Relaxed structures from a DFT study of anatase TiO2 with 1 Y for Ti and 1 interstitial Li in 8 formula units; lowest arrangement found, stress-free

They can include metastable forms, forms that only their symmetry keeps from distorting, and reference structures, such as a clean host or a free molecule. Many lattices were held, and may come from another functional. Learned potentials proposed many of the starting structures, and made any amorphous part.

A crystal, started in the anatase structure (1 Li, 16 O, 7 Ti and 1 Y atoms), loosely relaxed in PBEsol with the lattice free:
25
Lattice="3.8599 3.817 0.0041 3.8605 -3.8176 -0.0032 -0.0008 -0.0093 -9.8954" pbc="T T T"
O 3.927 -1.95 -9.67
O 3.776 0.224 -8.058
O 3.76 3.542 -8.068
Y 3.771 -1.934 -7.442
Ti 3.763 1.887 -7.187
O 5.602 1.892 -6.765
O 1.933 1.876 -6.722
O 3.782 1.895 -5.205
O 3.778 -1.93 -5.12
Ti 5.571 -1.934 -4.814
Ti 5.614 1.892 -4.85
O 1.869 -0.02 -4.442
O 5.724 -0.022 -4.446
O 5.769 -1.93 -2.764
O 5.625 1.886 -2.849
Ti 1.971 -0.07 -2.516
Ti 5.817 0.011 -2.531
O 3.793 -3.749 -2.121
O 3.799 -0.111 -2.125
Li 5.685 -1.912 -0.571
O 1.874 -0.025 -0.508
O 5.731 0.002 -0.505
Ti 7.666 -0.001 -0.145
Ti 3.814 0.109 -0.137
O 3.702 1.899 -0.144

A crystal, started in the anatase structure (1 Li, 16 O, 7 Ti and 1 Y atoms), relaxed in PBEsol with the lattice free:
25
Lattice="3.8702 3.7899 0.0105 3.8706 -3.7902 -0.0057 -0.0058 -0.0202 -9.9631" pbc="T T T"
O 3.998 -1.913 -9.612
O 3.735 1.877 -9.602
O 3.872 -0.024 -7.995
O 3.865 3.773 -7.987
Ti 3.903 -1.916 -7.558
Ti 3.979 1.875 -7.561
O 5.804 1.875 -7.28
O 1.921 1.864 -7.205
O 3.956 -1.909 -5.655
O 3.78 1.88 -5.669
Ti 1.934 1.876 -5.24
Y 5.801 1.883 -4.941
O 5.807 -0.286 -4.329
O 1.936 0.261 -4.301
O 1.929 -1.885 -2.745
Ti 1.932 -0.085 -2.36
Ti 5.802 -0.141 -2.37
O 5.802 -1.9 -2.235
O 3.868 -3.791 -1.952
O 3.865 -0.003 -1.945
O 1.934 -0.059 -0.328
O 5.803 0.051 -0.315
Li 1.932 1.886 -0.262
Ti 3.851 0.009 -0.017
Ti 7.705 0.015 -0.015

A crystal, started in the anatase structure (1 Li, 16 O, 7 Ti and 1 Y atoms), relaxed in r2SCAN+rVV10 with the lattice free:
25
Lattice="3.8727 3.7912 0.0115 3.8729 -3.7914 -0.0058 -0.0068 -0.0216 -9.9676" pbc="T T T"
O 4.003 -1.916 -9.619
O 3.734 1.876 -9.609
O 3.874 -0.025 -7.999
O 3.865 3.772 -7.99
Ti 3.893 -1.918 -7.565
Ti 3.971 1.874 -7.566
O 5.806 1.874 -7.292
O 1.923 1.861 -7.216
O 3.96 -1.91 -5.662
O 3.78 1.88 -5.672
Ti 1.935 1.875 -5.247
Y 5.805 1.883 -4.941
O 5.81 -0.292 -4.327
O 1.936 0.265 -4.302
O 1.931 -1.885 -2.737
Ti 1.933 -0.08 -2.36
Ti 5.806 -0.141 -2.37
O 1.935 1.891 -2.214
O 3.872 -3.791 -1.954
O 3.869 -0.004 -1.946
O 1.936 -0.06 -0.324
O 5.808 0.049 -0.312
Li 1.935 1.886 -0.256
Ti 3.858 0.01 -0.017
Ti 7.714 0.016 -0.014

A crystal, started in the anatase structure (LiTi7YO16), relaxed in LDA with the lattice free:
{"group": "Cm", "cell": {"a": 7.515, "b": 7.667, "c": 9.885, "beta": 90.22}, "sites": [["Li", "2a", 0.4994, 0, 0.0282], ["O", "2a", 0.0011, 0, 0.2746], ["O", "2a", 0.2142, 0.5, 0.4345], ["O", "2a", 0.2425, 0, 0.0326], ["O", "2a", 0.2572, 0.5, 0.0321], ["O", "2a", 0.2853, 0, 0.4319], ["O", "2a", 0.4981, 0, 0.7238], ["O", "2a", 0.4995, 0.5, 0.7316], ["O", "2a", 0.4999, 0, 0.2242], ["O", "4b", 0.0001, 0.2614, 0.5682], ["O", "4b", 0.0004, 0.2679, 0.9644], ["O", "4b", 0.2497, 0.2504, 0.8026], ["O", "4b", 0.2506, 0.2498, 0.1958], ["Ti", "2a", 0.2356, 0.5, 0.2384], ["Ti", "2a", 0.2424, 0, 0.2373], ["Ti", "2a", 0.4993, 0, 0.5264], ["Ti", "4b", 0.2515, 0.2508, 0.002], ["Ti", "4b", 0.4996, 0.2549, 0.759], ["Y", "2a", 0, 0, 0.4963]]}
